Relaxed surfaces of Pd4Pt4Ag (I4/mmm)

Miller indices refer to the conventional cell with roughly a = 8.3 Å, c = 3.9 Å. A slab's termination, or an adsorbate's site, needn't be the most stable one. Unless it was free, the lattice is the bulk crystal's, which may come from another functional.

A (301) slab (4 Ag, 16 Pd and 16 Pt atoms), relaxed in RPBE:
36
Lattice="8.4633 0 0 4.1545 7.3735 0 0 0 21.3617" pbc="T T F"
Ag 2.675 1.563 7.022
Pd 5.517 1.566 7.215
Pd 8.284 1.608 7.177
Pd 4.073 4.038 7.215
Pd 5.467 6.428 7.177
Pt 11.069 6.468 7.243
Pt 6.905 4.035 7.301
Pt 9.688 4.082 7.284
Pt 8.312 6.437 7.284
Pt 4.184 2.445 9.513
Pd 9.829 2.442 9.492
Pd 6.952 7.364 9.492
Ag 12.593 7.359 9.468
Pt 6.995 2.456 9.567
Pt 5.573 4.889 9.567
Pt 8.379 4.897 9.614
Pd 11.21 4.886 9.553
Pd 9.76 7.368 9.553
Pt 1.469 0.858 11.748
Pt 4.275 0.866 11.795
Pd 7.101 0.869 11.809
Pt 2.853 3.299 11.795
Pt 5.664 3.31 11.849
Pd 4.243 5.76 11.809
Pd 8.483 3.313 11.87
Pd 7.051 5.764 11.87
Ag 9.873 5.77 11.894
Pt 2.943 1.72 14.061
Pd 5.776 1.717 14.146
Pt 8.623 1.673 14.078
Pd 4.331 4.189 14.146
Pt 5.69 6.692 14.078
Pt 11.397 6.66 14.118
Pd 10.027 4.147 14.185
Pd 8.535 6.7 14.185
Ag 7.173 4.192 14.34

A (301) slab with H added as an adsorbate (4 Ag, 1 H, 16 Pd and 16 Pt atoms), relaxed in RPBE with the first 18 atoms held:
37
Lattice="8.4633 0 0 4.1545 7.3735 0 0 0 21.3617" pbc="T T F"
Ag 2.675 1.563 5.772
Pd 8.284 1.608 5.927
Pd 5.467 6.428 5.927
Pd 5.517 1.566 5.965
Pd 4.073 4.038 5.965
Pt 9.688 4.082 6.034
Pt 8.312 6.437 6.034
Pt 11.069 6.468 5.993
Pt 6.905 4.035 6.051
Pd 9.829 2.442 8.242
Pd 6.952 7.364 8.242
Ag 12.593 7.359 8.218
Pt 4.184 2.445 8.263
Pt 6.995 2.456 8.317
Pt 5.573 4.889 8.317
Pd 11.21 4.886 8.303
Pd 9.76 7.368 8.303
Pt 8.379 4.897 8.364
Pt 1.457 0.851 10.493
Pt 4.264 0.857 10.54
Pt 2.839 3.294 10.54
Pd 7.09 0.863 10.558
Pt 5.655 3.305 10.591
Pd 8.476 3.307 10.618
Pd 4.232 5.754 10.558
Pd 7.042 5.761 10.618
Ag 9.868 5.766 10.665
Pt 2.928 1.711 12.799
Pt 8.603 1.663 12.827
Pt 5.672 6.679 12.827
Pd 5.749 1.717 12.879
Pd 4.317 4.166 12.879
Pt 11.408 6.667 12.931
Pd 9.993 4.114 12.976
Pd 8.489 6.687 12.976
Ag 7.143 4.174 13.082
H 10.041 5.868 13.678

A (301) slab with H added as an adsorbate (4 Ag, 1 H, 16 Pd and 16 Pt atoms), relaxed in RPBE with the first 18 atoms held:
37
Lattice="8.4633 0 0 4.1545 7.3735 0 0 0 21.3617" pbc="T T F"
Ag 2.675 1.563 5.772
Pd 8.284 1.608 5.927
Pd 5.467 6.428 5.927
Pd 5.517 1.566 5.965
Pd 4.073 4.038 5.965
Pt 9.688 4.082 6.034
Pt 8.312 6.437 6.034
Pt 11.069 6.468 5.993
Pt 6.905 4.035 6.051
Pd 9.829 2.442 8.242
Pd 6.952 7.364 8.242
Ag 12.593 7.359 8.218
Pt 4.184 2.445 8.263
Pt 6.995 2.456 8.317
Pt 5.573 4.889 8.317
Pd 11.21 4.886 8.303
Pd 9.76 7.368 8.303
Pt 8.379 4.897 8.364
Pt 1.456 0.849 10.494
Pt 4.268 0.852 10.538
Pt 2.841 3.289 10.543
Pd 7.09 0.86 10.557
Pt 5.648 3.301 10.6
Pd 8.473 3.304 10.614
Pd 4.233 5.751 10.567
Pd 7.045 5.754 10.612
Ag 9.87 5.761 10.657
Pt 2.93 1.692 12.8
Pt 8.598 1.658 12.821
Pt 5.69 6.679 12.825
Pd 5.753 1.697 12.888
Pd 4.315 4.153 12.912
Pd 8.497 6.683 12.932
Pt 11.377 6.678 12.917
Pd 9.97 4.1 12.951
Ag 7.141 4.172 13.075
H 11.324 5.144 13.722

A (301) slab with H added as an adsorbate (4 Ag, 1 H, 16 Pd and 16 Pt atoms), relaxed in RPBE with the first 18 atoms held:
37
Lattice="8.4633 0 0 4.1545 7.3735 0 0 0 21.3617" pbc="T T F"
Ag 2.675 1.563 5.772
Pd 8.284 1.608 5.927
Pd 5.467 6.428 5.927
Pd 5.517 1.566 5.965
Pd 4.073 4.038 5.965
Pt 9.688 4.082 6.034
Pt 8.312 6.437 6.034
Pt 11.069 6.468 5.993
Pt 6.905 4.035 6.051
Pd 9.829 2.442 8.242
Pd 6.952 7.364 8.242
Ag 12.593 7.359 8.218
Pt 4.184 2.445 8.263
Pt 6.995 2.456 8.317
Pt 5.573 4.889 8.317
Pd 11.21 4.886 8.303
Pd 9.76 7.368 8.303
Pt 8.379 4.897 8.364
Pt 1.468 0.858 10.51
Pt 4.271 0.86 10.546
Pt 2.846 3.299 10.546
Pd 7.091 0.863 10.558
Pt 5.655 3.305 10.598
Pd 8.474 3.308 10.614
Pd 4.233 5.754 10.558
Pd 7.042 5.759 10.614
Ag 9.865 5.765 10.632
Pt 2.898 1.693 12.833
Pt 8.595 1.665 12.83
Pt 5.67 6.671 12.83
Pd 5.78 1.699 12.909
Pd 9.99 4.149 12.916
Pd 4.318 4.201 12.909
Pt 11.375 6.647 12.862
Pd 8.519 6.667 12.916
Ag 7.156 4.182 13.077
H 4.191 2.449 13.702

A (301) slab with CO added as an adsorbate (4 Ag, 1 C, 1 O, 16 Pd and 16 Pt atoms), relaxed in RPBE with the first 18 atoms held:
38
Lattice="8.4633 0 0 4.1545 7.3735 0 0 0 21.3617" pbc="T T F"
Ag 2.675 1.563 5.772
Pd 8.284 1.608 5.927
Pd 5.467 6.428 5.927
Pd 5.517 1.566 5.965
Pd 4.073 4.038 5.965
Pt 9.688 4.082 6.034
Pt 8.312 6.437 6.034
Pt 11.069 6.468 5.993
Pt 6.905 4.035 6.051
Pd 9.829 2.442 8.242
Pd 6.952 7.364 8.242
Ag 12.593 7.359 8.218
Pt 4.184 2.445 8.263
Pt 6.995 2.456 8.317
Pt 5.573 4.889 8.317
Pd 11.21 4.886 8.303
Pd 9.76 7.368 8.303
Pt 8.379 4.897 8.364
Pt 1.478 0.864 10.531
Pt 4.269 0.862 10.542
Pt 2.846 3.296 10.542
Pd 7.084 0.868 10.573
Pt 5.649 3.301 10.598
Pd 8.472 3.306 10.612
Pd 4.234 5.746 10.573
Pd 7.039 5.758 10.612
Ag 9.867 5.766 10.623
Pt 8.587 1.66 12.838
Pt 5.662 6.667 12.838
Pt 2.884 1.685 12.886
Pd 9.976 4.156 12.901
Pt 11.367 6.643 12.867
Pd 8.518 6.652 12.901
Pd 5.757 1.704 12.95
Pd 4.31 4.18 12.951
Ag 7.154 4.181 13.067
C 4.194 2.453 14.214
O 4.281 2.503 15.402

A (301) slab with CO added as an adsorbate (4 Ag, 1 C, 1 O, 16 Pd and 16 Pt atoms), relaxed in RPBE with the first 18 atoms held:
38
Lattice="8.4633 0 0 4.1545 7.3735 0 0 0 21.3617" pbc="T T F"
Ag 2.675 1.563 5.772
Pd 8.284 1.608 5.927
Pd 5.467 6.428 5.927
Pd 5.517 1.566 5.965
Pd 4.073 4.038 5.965
Pt 9.688 4.082 6.034
Pt 8.312 6.437 6.034
Pt 11.069 6.468 5.993
Pt 6.905 4.035 6.051
Pd 9.829 2.442 8.242
Pd 6.952 7.364 8.242
Ag 12.593 7.359 8.218
Pt 4.184 2.445 8.263
Pt 6.995 2.456 8.317
Pt 5.573 4.889 8.317
Pd 11.21 4.886 8.303
Pd 9.76 7.368 8.303
Pt 8.379 4.897 8.364
Pt 1.447 0.845 10.49
Pt 4.253 0.85 10.546
Pt 2.828 3.288 10.546
Pd 7.083 0.855 10.565
Pt 5.647 3.3 10.583
Pd 8.473 3.303 10.622
Pd 4.222 5.752 10.565
Pd 7.037 5.761 10.622
Ag 9.861 5.763 10.679
Pt 8.578 1.648 12.82
Pt 2.896 1.693 12.798
Pt 5.646 6.665 12.82
Pd 5.716 1.706 12.866
Pd 4.292 4.142 12.866
Pd 9.957 4.13 13.032
Pd 8.485 6.648 13.032
Pt 11.374 6.647 13.006
Ag 7.106 4.153 13.072
C 10.021 5.856 14.284
O 9.926 5.801 15.472

A (301) slab with CO added as an adsorbate (4 Ag, 1 C, 1 O, 16 Pd and 16 Pt atoms), relaxed in RPBE with the first 18 atoms held:
38
Lattice="8.4633 0 0 4.1545 7.3735 0 0 0 21.3617" pbc="T T F"
Ag 2.675 1.563 5.772
Pd 8.284 1.608 5.927
Pd 5.467 6.428 5.927
Pd 5.517 1.566 5.965
Pd 4.073 4.038 5.965
Pt 9.688 4.082 6.034
Pt 8.312 6.437 6.034
Pt 11.069 6.468 5.993
Pt 6.905 4.035 6.051
Pd 9.829 2.442 8.242
Pd 6.952 7.364 8.242
Ag 12.593 7.359 8.218
Pt 4.184 2.445 8.263
Pt 6.995 2.456 8.317
Pt 5.573 4.889 8.317
Pd 11.21 4.886 8.303
Pd 9.76 7.368 8.303
Pt 8.379 4.897 8.364
Pd 7.077 0.852 10.543
Pd 4.217 5.748 10.543
Pt 1.467 0.857 10.552
Pt 4.237 0.87 10.57
Pt 2.838 3.264 10.57
Pt 5.646 3.299 10.594
Pd 8.46 3.3 10.614
Pd 7.028 5.751 10.614
Ag 9.851 5.757 10.62
Pt 8.523 1.642 12.821
Pt 5.614 6.619 12.821
Pd 5.75 1.679 12.872
Pd 9.95 4.146 12.906
Pd 4.285 4.185 12.872
Pd 8.497 6.633 12.906
Pt 11.336 6.624 12.857
Pt 2.88 1.683 12.977
Ag 7.115 4.158 13.078
C 2.99 1.747 14.815
O 3.057 1.786 15.971
